Relaxed structures: I-42d ZnGeAs2(110) on Fm-3m KBr(100)

3 cells of ZnGeAs2(110) on 6 of KBr(100), with [1-11] along [001]; the film is strained by +0.7% and −4.8% in the plane and +1.5% along its normal. The learned potential PET-MAD placed the film on the substrate, for up to three pairs of terminations. DFT then relaxed up to 6 Å on each side of the interface, with the rest of the substrate held and the rest of the film rigid, and the same atoms of each slab alone.

The interface (72 As, 36 Br, 36 Ge, 36 K and 36 Zn atoms), relaxed in r2SCAN+rVV10:
216
Lattice="4.6282 4.6282 0 -13.8845 13.8845 0 0 0 56" pbc="T T F"
K -2.313 2.314 6.739
K 2.315 2.314 6.739
Br 0 4.626 6.723
Br 4.628 4.626 6.723
K -6.941 6.942 6.739
K -2.313 6.942 6.739
Br -4.628 9.254 6.723
Br 0 9.254 6.723
K -11.569 11.57 6.739
K -6.941 11.57 6.739
Br -9.256 13.882 6.723
Br -4.628 13.882 6.723
Br 2.309 2.313 10.004
K -4.617 4.636 9.993
K 0.012 4.636 9.993
Br -2.319 6.941 10.004
Br 2.309 6.941 10.004
K -9.245 9.264 9.993
K -4.617 9.264 9.993
Br -6.947 11.569 10.004
Br -2.319 11.569 10.004
K -13.873 13.893 9.993
K -9.245 13.893 9.993
Br -6.947 16.198 10.004
Br 0 0 13.274
K -2.314 2.314 13.274
K 2.314 2.314 13.274
Br -4.628 4.628 13.274
Br 0 4.628 13.274
K -6.942 6.942 13.274
K -2.314 6.942 13.274
Br -9.256 9.256 13.274
Br -4.628 9.256 13.274
K -11.57 11.57 13.274
K -6.942 11.57 13.274
Br -9.256 13.884 13.274
K 0 0 16.547
Br -2.314 2.314 16.547
Br 2.314 2.314 16.547
K -4.628 4.628 16.547
K 0 4.628 16.547
Br -6.942 6.942 16.547
Br -2.314 6.942 16.547
K -9.256 9.256 16.547
K -4.628 9.256 16.547
Br -11.57 11.57 16.547
Br -6.942 11.57 16.547
K -9.256 13.884 16.547
K 2.311 6.888 19.831
K -6.882 6.968 19.817
Br -9.224 9.242 19.789
Br -4.576 9.29 19.811
K -6.937 11.584 19.815
Br -9.293 13.855 19.816
K -6.954 16.145 19.774
Br -9.288 18.441 19.814
Br -4.586 4.627 19.858
Br -0.029 4.599 19.871
K -2.286 6.956 19.892
K -11.621 16.144 19.85
K -9.193 9.253 23.021
K -4.53 9.399 23.05
Br -6.948 16.049 22.964
K -4.548 4.667 23.123
Br 2.359 6.763 23.081
Br -6.817 7.054 23.066
Br -6.955 11.641 23.073
K -9.331 13.791 23.098
K -9.283 18.298 23.069
K -0.055 4.565 23.188
Br -11.668 16.031 23.165
Br -2.257 7.025 23.285
As -2.897 3.973 26.202
As -5.936 10.106 26.17
As -9.067 16.3 26.152
As 0.892 3.221 26.417
As -2.189 9.372 26.436
As -9.862 10.981 26.402
Ge -1.316 2.432 26.923
Ge -7.442 14.824 26.916
Zn -0.385 7.818 26.994
Ge -4.377 8.594 27.009
Zn -8.063 9.396 26.991
Zn -11.183 15.539 26.955
Zn -5.901 11.183 28.425
Zn -9.004 17.325 28.436
Zn -2.834 4.975 28.463
Ge 1.036 4.367 28.568
As 3.251 5.307 28.558
As -0.694 6.079 28.616
As -4.449 6.833 28.611
Ge -2.035 10.542 28.564
Ge -9.721 12.102 28.562
As -3.759 12.27 28.603
As -7.517 13.064 28.552
As -11.484 13.795 28.592
Zn -1.286 2.033 30.623
As 0.89 3.02 30.595
As -2.987 3.778 30.599
Ge -0.537 7.423 30.623
Zn -4.379 8.225 30.64
Ge -8.243 8.969 30.622
As -2.199 9.2 30.598
As -6.075 9.976 30.579
As -9.899 10.751 30.589
Zn -7.45 14.393 30.631
Ge -11.332 15.129 30.613
As -9.16 16.13 30.585
Zn 1.014 4.333 32.634
Ge -2.829 5.104 32.638
As 3.192 5.316 32.641
As -0.665 6.091 32.63
As -4.522 6.858 32.641
Zn -2.072 10.504 32.634
Ge -5.915 11.275 32.638
Zn -9.785 12.047 32.634
As -3.75 12.262 32.63
As -7.607 13.029 32.641
As -11.464 13.804 32.63
Ge -9 17.446 32.638
Ge -1.287 2.018 34.663
As 0.877 3.006 34.67
As -2.978 3.771 34.659
Zn -0.528 7.418 34.666
Ge -4.373 8.189 34.663
Zn -8.242 8.961 34.666
As -2.208 9.177 34.67
As -6.064 9.942 34.659
As -9.922 10.72 34.67
Ge -7.458 14.359 34.663
Zn -11.327 15.132 34.666
As -9.149 16.113 34.659
Ge 1.027 4.332 36.697
Zn -2.843 5.105 36.693
As 3.192 5.319 36.689
As -0.665 6.087 36.7
As -4.521 6.862 36.689
Ge -2.058 10.503 36.697
Zn -5.929 11.276 36.693
Ge -9.771 12.046 36.697
As -3.751 12.258 36.7
As -7.607 13.033 36.689
As -11.464 13.801 36.7
Zn -9.014 17.447 36.693
Zn -1.3 2.019 38.725
As 0.878 3 38.718
As -2.98 3.777 38.729
Ge -0.516 7.417 38.722
Zn -4.385 8.19 38.725
Ge -8.23 8.96 38.722
As -2.207 9.171 38.718
As -6.065 9.948 38.729
As -9.921 10.714 38.718
Zn -7.47 14.361 38.725
Ge -11.315 15.131 38.722
As -9.151 16.119 38.729
As -0.665 6.091 40.748
As -3.75 12.262 40.748
As -11.464 13.804 40.748
Zn 1.014 4.333 40.752
Ge -2.829 5.104 40.756
As 3.192 5.316 40.759
As -4.522 6.858 40.759
Zn -2.072 10.504 40.752
Ge -5.915 11.275 40.756
Zn -9.785 12.047 40.752
As -7.607 13.029 40.759
Ge -9 17.446 40.756
Ge -1.287 2.018 42.781
As 0.877 3.006 42.788
As -2.978 3.771 42.776
Zn -0.528 7.418 42.783
Ge -4.373 8.189 42.781
Zn -8.242 8.961 42.783
As -2.208 9.177 42.788
As -6.064 9.942 42.776
As -9.922 10.72 42.788
Ge -7.458 14.359 42.781
Zn -11.327 15.132 42.783
As -9.149 16.113 42.776
Ge 1.013 4.333 44.803
Zn -2.836 5.123 44.784
As 3.184 5.332 44.835
As -0.657 6.109 44.813
As -4.53 6.875 44.835
Ge -2.073 10.504 44.803
Zn -5.922 11.294 44.784
Ge -9.786 12.047 44.803
As -3.742 12.28 44.813
As -7.615 13.046 44.835
As -11.456 13.823 44.813
Zn -9.007 17.465 44.784
As 0.86 2.987 46.806
As -2.91 3.78 46.831
As -2.226 9.158 46.806
As -5.995 9.951 46.831
As -9.939 10.7 46.806
As -9.081 16.122 46.831
Ge -0.473 7.453 46.859
Ge -8.186 8.996 46.859
Ge -11.272 15.167 46.859
Zn -1.294 1.916 47.002
Zn -4.379 8.087 47.002
Zn -7.465 14.258 47.002
Zn 1.152 4.725 48.437
Zn -1.933 10.896 48.437
Zn -9.647 12.438 48.437
Ge -2.848 5.546 48.454
Ge -5.934 11.717 48.454
Ge -9.019 17.888 48.454
As -0.651 6.309 48.998
As -3.736 12.479 48.998
As -11.45 14.022 48.998
As 3.267 5.477 49.259
As -4.446 7.02 49.259
As -7.532 13.191 49.259

The strained slab of I-42d ZnGeAs2(110) alone (72 As, 36 Ge and 36 Zn atoms), relaxed in r2SCAN+rVV10:
144
Lattice="4.6282 4.6282 0 -13.8845 13.8845 0 0 0 38.4" pbc="T T F"
As -2.881 3.946 7.636
As -5.966 10.116 7.636
As -9.052 16.287 7.636
As 0.913 3.228 7.92
As -2.171 9.4 7.92
As -9.886 10.942 7.919
Ge -1.292 2.459 8.451
Zn -0.36 7.837 8.492
Ge -4.377 8.63 8.451
Zn -8.074 9.379 8.492
Ge -7.463 14.8 8.45
Zn -11.16 15.55 8.492
Zn -2.82 4.991 9.911
Zn -5.905 11.162 9.91
Zn -8.991 17.332 9.91
Ge 1.069 4.375 10.059
As 3.277 5.32 10.068
As -0.674 6.081 10.101
As -4.437 6.864 10.068
Ge -2.016 10.547 10.059
Ge -9.73 12.089 10.059
As -3.76 12.252 10.1
As -7.523 13.034 10.068
As -11.473 13.795 10.1
Zn -1.28 2.049 12.123
As 0.9 3.028 12.087
As -2.982 3.795 12.072
Ge -0.525 7.422 12.112
Zn -4.366 8.22 12.123
Ge -8.239 8.964 12.112
As -2.185 9.199 12.087
As -6.067 9.966 12.072
As -9.899 10.742 12.087
Zn -7.451 14.39 12.123
Ge -11.324 15.135 12.112
As -9.152 16.137 12.072
Zn 1.024 4.336 14.125
Ge -2.819 5.106 14.129
As 3.202 5.318 14.132
As -0.655 6.093 14.121
As -4.512 6.861 14.132
Zn -2.062 10.507 14.125
Ge -5.904 11.277 14.129
Zn -9.775 12.049 14.125
As -3.74 12.264 14.121
As -7.597 13.031 14.132
As -11.454 13.806 14.121
Ge -8.99 17.448 14.129
As -2.968 3.773 16.15
As -6.054 9.944 16.15
As -9.139 16.115 16.15
Ge -1.277 2.02 16.154
As 0.887 3.008 16.161
Zn -0.518 7.421 16.157
Ge -4.363 8.191 16.154
Zn -8.232 8.963 16.157
As -2.198 9.179 16.161
As -9.912 10.722 16.161
Ge -7.448 14.362 16.154
Zn -11.317 15.134 16.157
Ge 1.038 4.335 18.188
Zn -2.833 5.107 18.184
As 3.202 5.322 18.18
As -0.655 6.089 18.191
As -4.511 6.864 18.18
Ge -2.048 10.506 18.188
Zn -5.918 11.278 18.184
Ge -9.761 12.048 18.188
As -3.74 12.26 18.191
As -7.597 13.035 18.18
As -11.454 13.803 18.191
Zn -9.004 17.449 18.184
Zn -1.289 2.021 20.216
As 0.889 3.002 20.209
As -2.97 3.779 20.22
Ge -0.506 7.419 20.213
Zn -4.375 8.192 20.216
Ge -8.219 8.962 20.213
As -2.197 9.173 20.209
As -6.055 9.95 20.22
As -9.91 10.716 20.209
Zn -7.46 14.363 20.216
Ge -11.305 15.133 20.213
As -9.14 16.121 20.22
Zn 1.024 4.336 22.243
Ge -2.819 5.106 22.247
As 3.202 5.318 22.25
As -0.655 6.093 22.239
As -4.512 6.861 22.25
Zn -2.062 10.507 22.243
Ge -5.904 11.277 22.247
Zn -9.775 12.049 22.243
As -3.74 12.264 22.239
As -7.597 13.031 22.25
As -11.454 13.806 22.239
Ge -8.99 17.448 22.247
Ge -1.277 2.02 24.272
As 0.887 3.008 24.279
As -2.968 3.773 24.267
Zn -0.518 7.421 24.274
Ge -4.363 8.191 24.272
Zn -8.232 8.963 24.274
As -2.198 9.179 24.279
As -6.054 9.944 24.267
As -9.912 10.722 24.279
Ge -7.448 14.362 24.272
Zn -11.317 15.134 24.274
As -9.139 16.115 24.267
Ge 1.023 4.335 26.294
Zn -2.826 5.125 26.275
As 3.194 5.334 26.326
As -0.647 6.111 26.305
As -4.52 6.877 26.326
Ge -2.062 10.506 26.294
Zn -5.911 11.296 26.275
Ge -9.776 12.049 26.294
As -3.732 12.282 26.305
As -7.605 13.048 26.326
As -11.446 13.825 26.305
Zn -8.997 17.467 26.275
As 0.87 2.989 28.297
As -2.9 3.782 28.322
Ge -0.462 7.456 28.349
Ge -8.176 8.998 28.349
As -2.215 9.16 28.297
As -5.985 9.953 28.322
As -9.929 10.703 28.297
Ge -11.261 15.169 28.349
As -9.07 16.124 28.322
Zn -1.284 1.918 28.493
Zn -4.369 8.089 28.493
Zn -7.455 14.26 28.493
Zn 1.163 4.727 29.928
Ge -2.838 5.548 29.945
Zn -1.923 10.898 29.928
Ge -5.923 11.719 29.945
Zn -9.636 12.44 29.928
Ge -9.009 17.89 29.945
As -0.64 6.311 30.489
As -3.726 12.482 30.489
As -11.44 14.024 30.489
As 3.277 5.479 30.75
As -4.436 7.022 30.75
As -7.522 13.193 30.75
